Relaxed structures from a DFT study of the hcp Ru(0001) / 6 atomic planes of Ta-terminated anti-CdI2-type Ta2N(0001) / hcp Ru(0001) junction

They can include metastable forms and reference structures, such as a clean host or a free molecule. Learned potentials proposed many of the starting structures, and made any amorphous part.

The stack (N14Ru90Ta28), relaxed in r2SCAN under constraints:
132
Lattice="8.1195 0 0 -4.0598 7.0317 0 0 0 43" pbc="T T F"
Ru 0 1.563 6.5
Ru 2.707 1.563 6.5
Ru 5.413 1.563 6.5
Ru -1.353 3.907 6.5
Ru 1.353 3.907 6.5
Ru 4.06 3.907 6.5
Ru -2.707 6.25 6.5
Ru 0 6.25 6.5
Ru 2.707 6.25 6.5
Ru 0 0 8.63
Ru 2.707 0 8.63
Ru 5.413 0 8.63
Ru -1.353 2.344 8.63
Ru 1.353 2.344 8.63
Ru 4.06 2.344 8.63
Ru -2.707 4.688 8.63
Ru 0 4.688 8.63
Ru 2.707 4.688 8.63
Ru 0.007 1.56 10.758
Ru 2.709 1.55 10.751
Ru 5.423 1.569 10.751
Ru -1.358 3.914 10.763
Ru 1.35 3.898 10.763
Ru 4.049 3.909 10.751
Ru -2.712 6.245 10.758
Ru 0.01 6.251 10.763
Ru 2.705 6.257 10.757
Ru 0 -0.001 12.876
Ru 5.433 0.031 12.88
Ru 1.371 2.311 12.879
Ru 4.06 2.342 12.859
Ru -1.313 2.358 12.871
Ru 0.001 4.687 12.894
Ru 2.675 4.715 12.871
Ru 5.376 4.689 12.879
Ru -1.36 6.989 12.869
Ru 2.796 1.466 14.958
Ru 5.449 1.692 14.963
Ru 1.303 3.871 15.034
Ru 3.93 3.873 14.962
Ru -1.358 3.966 15.031
Ru 0.056 6.223 15.035
Ru 0.089 1.562 15.085
Ru -2.752 6.172 15.086
Ru 2.663 6.328 15.086
Ta 0.004 0.001 17.289
Ta 5.198 0.892 17.289
Ta 2.237 2.089 17.288
Ta -0.604 2.983 17.261
Ta 4.751 4.055 17.288
Ta 1.784 5.016 17.262
Ta -1.172 6.071 17.26
N 0.003 4.69 18.538
N 3.458 0.7 18.581
N 0.572 1.671 18.625
N 5.79 2.643 18.578
N 2.946 3.692 18.581
N -2.897 5.706 18.623
N 2.336 6.694 18.621
Ta 1.747 0.343 19.845
Ta 6.955 1.343 19.847
Ta 4.065 2.344 19.838
Ta 1.165 3.356 19.846
Ta -1.731 4.354 19.845
Ta 3.487 5.355 19.847
Ta 0.581 6.358 19.848
Ta 0.001 0.004 22.202
Ta 5.224 1.002 22.2
Ta 2.325 2.013 22.209
Ta -0.566 3.015 22.2
Ta 4.642 4.014 22.202
Ta 1.748 5.031 22.199
Ta -1.158 6.034 22.2
N 5.817 2.687 23.422
N -0.006 4.695 23.425
N -2.893 5.683 23.424
N 3.443 0.665 23.465
N 0.599 1.714 23.469
N 2.931 3.657 23.466
N 2.326 6.699 23.509
Ta 1.638 0.303 24.759
Ta 6.993 1.374 24.785
Ta 4.152 2.268 24.759
Ta 1.19 3.466 24.758
Ta -1.734 4.356 24.758
Ta 3.502 5.318 24.787
Ta 0.545 6.373 24.785
Ru 7.75 0.39 27.015
Ru 5.089 0.484 27.013
Ru 6.304 2.793 26.961
Ru -0.331 5.058 26.961
Ru 2.277 5.164 27.012
Ru 5.084 5.214 26.961
Ru 2.463 0.481 27.084
Ru 0.944 2.662 27.083
Ru 3.597 2.889 27.09
Ru -0.413 1.997 29.175
Ru 2.333 2.012 29.188
Ru 5.022 2.043 29.167
Ru 0.96 4.324 29.166
Ru -1.727 4.356 29.17
Ru 3.692 4.397 29.177
Ru -3.043 6.698 29.168
Ru -0.342 6.671 29.176
Ru 2.332 6.699 29.153
Ru 2.344 0.446 31.295
Ru 7.751 0.441 31.283
Ru 5.043 0.457 31.283
Ru 0.97 2.785 31.296
Ru 3.683 2.805 31.296
Ru 6.386 2.795 31.289
Ru -0.372 5.13 31.29
Ru 2.323 5.135 31.284
Ru 5.045 5.141 31.289
Ru -0.373 2.011 33.416
Ru 2.333 2.011 33.416
Ru 5.04 2.011 33.416
Ru -1.727 4.355 33.416
Ru 0.98 4.355 33.416
Ru 3.686 4.355 33.416
Ru -3.08 6.699 33.416
Ru -0.373 6.699 33.416
Ru 2.333 6.699 33.416
Ru 2.333 0.448 35.546
Ru 5.04 0.448 35.546
Ru 7.746 0.448 35.546
Ru 0.98 2.792 35.546
Ru 3.686 2.792 35.546
Ru 6.393 2.792 35.546
Ru -0.373 5.136 35.546
Ru 2.333 5.136 35.546
Ru 5.04 5.136 35.546

The stack (N14Ru90Ta28), relaxed in r2SCAN under constraints:
132
Lattice="8.1195 0 0 -4.0598 7.0317 0 0 0 43" pbc="T T F"
Ru 0 1.563 6.5
Ru 2.707 1.563 6.5
Ru 5.413 1.563 6.5
Ru -1.353 3.907 6.5
Ru 1.353 3.907 6.5
Ru 4.06 3.907 6.5
Ru -2.707 6.25 6.5
Ru 0 6.25 6.5
Ru 2.707 6.25 6.5
Ru 0 0 8.63
Ru 2.707 0 8.63
Ru 5.413 0 8.63
Ru -1.353 2.344 8.63
Ru 1.353 2.344 8.63
Ru 4.06 2.344 8.63
Ru -2.707 4.688 8.63
Ru 0 4.688 8.63
Ru 2.707 4.688 8.63
Ru 1.362 3.914 10.749
Ru 0.01 1.564 10.762
Ru 2.706 1.569 10.757
Ru 5.407 1.557 10.757
Ru -1.351 3.894 10.75
Ru 4.067 3.904 10.758
Ru -2.709 6.242 10.764
Ru -0.011 6.253 10.753
Ru 2.702 6.258 10.763
Ru 0.001 0 12.894
Ru 2.677 0.028 12.874
Ru 5.376 0.001 12.878
Ru 4.062 2.344 12.877
Ru 6.76 2.301 12.868
Ru 1.375 2.375 12.878
Ru -0.002 4.686 12.858
Ru 2.746 4.704 12.87
Ru 5.43 4.656 12.881
Ru 0.061 1.538 15.032
Ru -1.268 3.808 14.96
Ru 1.386 4.033 14.953
Ru -2.755 6.219 15.036
Ru -0.132 6.214 14.97
Ru 2.703 6.308 15.034
Ru 5.368 1.485 15.085
Ru 2.667 1.645 15.083
Ru 4.145 3.913 15.088
Ta 1.806 0.351 17.261
Ta 6.965 1.409 17.256
Ta 4.085 2.366 17.289
Ta 1.159 3.257 17.287
Ta -1.798 4.456 17.289
Ta 3.479 5.355 17.27
Ta 0.71 6.429 17.287
N 0.024 0.031 18.537
N 5.242 1.048 18.627
N 2.354 2.026 18.625
N -0.578 3.069 18.581
N 4.657 4.034 18.621
N 1.749 5.01 18.571
N -1.089 6.061 18.583
Ta 0.601 1.692 19.85
Ta 5.829 2.713 19.848
Ta 2.918 3.711 19.839
Ta 0.031 4.715 19.839
Ta -2.874 5.721 19.842
Ta 2.351 6.722 19.84
Ta 3.506 0.69 19.852
Ta 1.769 0.369 22.204
Ta 6.967 1.373 22.21
Ta 4.088 2.372 22.204
Ta 1.19 3.36 22.209
Ta -1.699 4.397 22.208
Ta 3.51 5.388 22.175
Ta 0.605 6.393 22.205
N 4.647 4.083 23.414
N 1.81 5.05 23.411
N -4.051 7.025 23.416
N 5.267 1.064 23.492
N 2.309 2.041 23.496
N -0.555 3.045 23.489
N -1.113 6.022 23.491
Ta 3.506 0.696 24.724
Ta 0.525 1.624 24.778
Ta 5.793 2.811 24.773
Ta 2.952 3.698 24.787
Ta 0.142 4.689 24.777
Ta -2.872 5.75 24.781
Ta 2.327 6.71 24.783
Ru 3.545 2.248 26.982
Ru 4.831 4.53 27.005
Ru 2.117 4.714 27.005
Ru -1.867 6.999 26.974
Ru 0.785 6.977 26.975
Ru 3.631 6.97 27
Ru 6.306 2.187 27.075
Ru 0.88 2.395 27.064
Ru -0.654 4.619 27.081
Ru 2.182 1.51 29.149
Ru -0.485 1.489 29.19
Ru 4.888 1.485 29.152
Ru -1.918 3.808 29.191
Ru 3.5 3.849 29.171
Ru 0.805 3.889 29.189
Ru -3.232 6.161 29.17
Ru -0.548 6.192 29.153
Ru 2.193 6.207 29.172
Ru 0.83 2.292 31.296
Ru 3.531 2.28 31.279
Ru 6.24 2.266 31.298
Ru -0.547 4.629 31.299
Ru 2.174 4.634 31.289
Ru 4.872 4.619 31.289
Ru -1.887 6.972 31.28
Ru 0.819 6.965 31.28
Ru 3.536 6.966 31.289
Ru -0.532 1.499 33.416
Ru 2.174 1.499 33.416
Ru 4.881 1.499 33.416
Ru -1.885 3.843 33.416
Ru 0.821 3.843 33.416
Ru 3.528 3.843 33.416
Ru -3.239 6.187 33.416
Ru -0.532 6.187 33.416
Ru 2.174 6.187 33.416
Ru 0.821 2.281 35.546
Ru 3.528 2.281 35.546
Ru 6.234 2.281 35.546
Ru -0.532 4.624 35.546
Ru 2.174 4.624 35.546
Ru 4.881 4.624 35.546
Ru -1.885 6.968 35.546
Ru 0.821 6.968 35.546
Ru 3.528 6.968 35.546

The stack (N14Ru90Ta28), relaxed in r2SCAN under constraints:
132
Lattice="8.1195 0 0 -4.0598 7.0317 0 0 0 43" pbc="T T F"
Ru 0 1.563 6.5
Ru 2.707 1.563 6.5
Ru 5.413 1.563 6.5
Ru -1.353 3.907 6.5
Ru 1.353 3.907 6.5
Ru 4.06 3.907 6.5
Ru -2.707 6.25 6.5
Ru 0 6.25 6.5
Ru 2.707 6.25 6.5
Ru 0 0 8.63
Ru 2.707 0 8.63
Ru 5.413 0 8.63
Ru -1.353 2.344 8.63
Ru 1.353 2.344 8.63
Ru 4.06 2.344 8.63
Ru -2.707 4.688 8.63
Ru 0 4.688 8.63
Ru 2.707 4.688 8.63
Ru -0.005 1.557 10.757
Ru 2.717 1.563 10.763
Ru 5.412 1.569 10.757
Ru -1.346 3.904 10.758
Ru 1.356 3.894 10.75
Ru 4.069 3.913 10.751
Ru -0.003 6.242 10.763
Ru -2.711 6.258 10.763
Ru 2.696 6.253 10.751
Ru 2.708 0 12.894
Ru 5.381 0.027 12.871
Ru 8.083 0.001 12.879
Ru -1.352 2.343 12.876
Ru 1.347 2.301 12.869
Ru 4.08 2.375 12.88
Ru -2.666 4.701 12.871
Ru 0.017 4.655 12.88
Ru 2.706 4.687 12.859
Ru 2.764 1.536 15.034
Ru 1.443 3.809 14.957
Ru 4.095 4.037 14.962
Ru -0.05 6.215 15.034
Ru 2.577 6.218 14.964
Ru -2.71 6.308 15.032
Ru -0.043 1.484 15.084
Ru 5.372 1.642 15.085
Ru -1.264 3.906 15.087
Ta 4.502 0.326 17.261
Ta 1.543 1.382 17.261
Ta -1.339 2.343 17.288
Ta 3.856 3.232 17.288
Ta 0.895 4.432 17.287
Ta -1.944 5.327 17.264
Ta 3.408 6.393 17.289
N 2.721 0.001 18.538
N -0.181 1.015 18.623
N 5.054 2.004 18.62
N 2.117 3.041 18.58
N -0.771 4.011 18.625
N 4.448 4.983 18.578
N 1.604 6.035 18.582
Ta 6.205 0.665 19.847
Ta 3.3 1.665 19.848
Ta 0.406 2.684 19.846
Ta 5.612 3.683 19.847
Ta 2.722 4.685 19.838
Ta -0.178 5.696 19.848
Ta -3.074 6.694 19.845
Ta 4.47 0.339 22.205
Ta 1.563 1.342 22.198
Ta -1.339 2.349 22.207
Ta 3.881 3.342 22.206
Ta 0.985 4.354 22.212
Ta -1.908 5.356 22.198
Ta 3.302 6.358 22.199
N 2.719 0.002 23.421
N -0.175 0.997 23.418
N 4.47 5.024 23.414
N 5.046 2.01 23.505
N 2.109 3.007 23.478
N -0.744 4.047 23.482
N 1.587 6.004 23.476
Ta -3.075 6.697 24.723
Ta 6.211 0.641 24.794
Ta 3.277 1.682 24.792
Ta 0.307 2.636 24.764
Ta 5.644 3.708 24.793
Ta 2.81 4.62 24.765
Ta -0.157 5.797 24.761
Ru 2.317 0.398 26.971
Ru 4.956 0.439 26.993
Ru 7.801 0.471 26.971
Ru 6.443 2.735 26.997
Ru 3.712 2.873 26.994
Ru 4.995 5.179 26.974
Ru 1.067 2.804 27.116
Ru -0.424 5.058 27.113
Ru 2.28 5.222 27.111
Ru 0.991 1.234 29.158
Ru 6.37 1.219 29.176
Ru 3.681 1.263 29.174
Ru -0.37 3.543 29.21
Ru 2.361 3.604 29.207
Ru 5.061 3.57 29.174
Ru -1.738 5.915 29.158
Ru 0.94 5.937 29.207
Ru 3.679 5.936 29.157
Ru 2.33 0.452 31.283
Ru 5.031 0.459 31.299
Ru 7.746 0.456 31.281
Ru 0.987 2.793 31.312
Ru 3.692 2.801 31.298
Ru 6.388 2.791 31.298
Ru -0.386 5.138 31.312
Ru 5.034 5.144 31.282
Ru 2.33 5.153 31.311
Ru 0.977 1.236 33.425
Ru 3.683 1.236 33.425
Ru 6.39 1.236 33.425
Ru -0.376 3.58 33.425
Ru 2.33 3.58 33.425
Ru 5.037 3.58 33.425
Ru -1.73 5.924 33.425
Ru 0.977 5.924 33.425
Ru 3.683 5.924 33.425
Ru 2.33 0.455 35.555
Ru 5.037 0.455 35.555
Ru 7.743 0.455 35.555
Ru 0.977 2.799 35.555
Ru 3.683 2.799 35.555
Ru 6.39 2.799 35.555
Ru -0.376 5.143 35.555
Ru 2.33 5.143 35.555
Ru 5.037 5.143 35.555

One of the parted halves (N14Ru45Ta28), relaxed in r2SCAN with the first 18 atoms held:
87
Lattice="8.1195 0 0 -4.0598 7.0317 0 0 0 43" pbc="T T F"
Ru 0 1.563 6.5
Ru 2.707 1.563 6.5
Ru 5.413 1.563 6.5
Ru -1.353 3.907 6.5
Ru 1.353 3.907 6.5
Ru 4.06 3.907 6.5
Ru -2.707 6.25 6.5
Ru 0 6.25 6.5
Ru 2.707 6.25 6.5
Ru 0 0 8.63
Ru 2.707 0 8.63
Ru 5.413 0 8.63
Ru -1.353 2.344 8.63
Ru 1.353 2.344 8.63
Ru 4.06 2.344 8.63
Ru -2.707 4.688 8.63
Ru 0 4.688 8.63
Ru 2.707 4.688 8.63
Ru 5.423 1.569 10.75
Ru 0.007 1.56 10.758
Ru 2.709 1.55 10.75
Ru -1.359 3.914 10.763
Ru 1.351 3.898 10.763
Ru 4.049 3.909 10.751
Ru -2.712 6.246 10.758
Ru 0.009 6.252 10.762
Ru 2.705 6.257 10.757
Ru 0 0.001 12.876
Ru 5.433 0.032 12.88
Ru 1.372 2.312 12.88
Ru 4.06 2.342 12.859
Ru -1.313 2.358 12.87
Ru 0.001 4.688 12.893
Ru 2.676 4.716 12.871
Ru 5.375 4.688 12.877
Ru -1.36 6.99 12.869
Ru 2.798 1.462 14.964
Ru 5.45 1.696 14.962
Ru 1.302 3.876 15.034
Ru 3.925 3.872 14.965
Ru -1.354 3.967 15.031
Ru 0.056 6.221 15.033
Ru 0.089 1.565 15.086
Ru -2.754 6.172 15.083
Ru 2.664 6.33 15.085
Ta 0.006 0.01 17.287
Ta 5.198 0.898 17.286
Ta 2.238 2.098 17.288
Ta -0.605 2.992 17.263
Ta 4.755 4.066 17.286
Ta 1.786 5.025 17.263
Ta -1.173 6.082 17.258
N 0.004 4.7 18.541
N 3.461 0.712 18.584
N 0.575 1.678 18.627
N 5.791 2.652 18.582
N 2.946 3.701 18.584
N -2.896 5.717 18.628
N 2.339 6.704 18.627
Ta 1.752 0.353 19.858
Ta 6.959 1.353 19.859
Ta 4.068 2.356 19.853
Ta 1.165 3.364 19.863
Ta -1.729 4.365 19.861
Ta 3.487 5.362 19.859
Ta 0.584 6.369 19.861
Ta 0.006 0.013 22.215
Ta 5.224 1.017 22.213
Ta 2.326 2.023 22.214
Ta -0.571 3.025 22.213
Ta 4.646 4.03 22.213
Ta 1.746 5.039 22.213
Ta -1.157 6.038 22.212
N 3.484 0.682 23.448
N 5.806 2.689 23.449
N 2.908 3.697 23.448
N 0.586 1.685 23.452
N 0.007 4.7 23.452
N -2.894 5.705 23.453
N 2.328 6.709 23.453
Ta 1.749 0.348 24.701
Ta 6.966 1.353 24.701
Ta 4.067 2.356 24.702
Ta 1.168 3.361 24.697
Ta -1.733 4.366 24.697
Ta 3.487 5.368 24.701
Ta 0.588 6.375 24.698

One of the parted halves (Ru45), relaxed in r2SCAN with the first 18 atoms held:
45
Lattice="8.1195 0 0 -4.0598 7.0317 0 0 0 43" pbc="T T F"
Ru -0.373 2.011 33.416
Ru 2.333 2.011 33.416
Ru 5.04 2.011 33.416
Ru -1.727 4.355 33.416
Ru 0.98 4.355 33.416
Ru 3.686 4.355 33.416
Ru -3.08 6.699 33.416
Ru -0.373 6.699 33.416
Ru 2.333 6.699 33.416
Ru 2.333 0.448 35.546
Ru 5.04 0.448 35.546
Ru 7.746 0.448 35.546
Ru 0.98 2.792 35.546
Ru 3.686 2.792 35.546
Ru 6.393 2.792 35.546
Ru -0.373 5.136 35.546
Ru 2.333 5.136 35.546
Ru 5.04 5.136 35.546
Ru 2.333 0.449 27.09
Ru 5.04 0.449 27.09
Ru 7.746 0.449 27.089
Ru 0.98 2.793 27.089
Ru 3.686 2.793 27.089
Ru 6.393 2.793 27.089
Ru -0.373 5.137 27.089
Ru 2.333 5.137 27.089
Ru 5.04 5.137 27.09
Ru -0.373 2.011 29.14
Ru 2.333 2.011 29.14
Ru 5.04 2.011 29.14
Ru -1.726 4.355 29.14
Ru 0.98 4.355 29.14
Ru 3.686 4.355 29.14
Ru -3.08 6.699 29.14
Ru -0.373 6.699 29.14
Ru 2.333 6.698 29.14
Ru 2.333 0.451 31.286
Ru 5.04 0.451 31.287
Ru 7.746 0.451 31.286
Ru 0.98 2.795 31.286
Ru 3.686 2.795 31.286
Ru 6.393 2.795 31.286
Ru -0.373 5.139 31.286
Ru 2.333 5.139 31.286
Ru 5.04 5.139 31.287
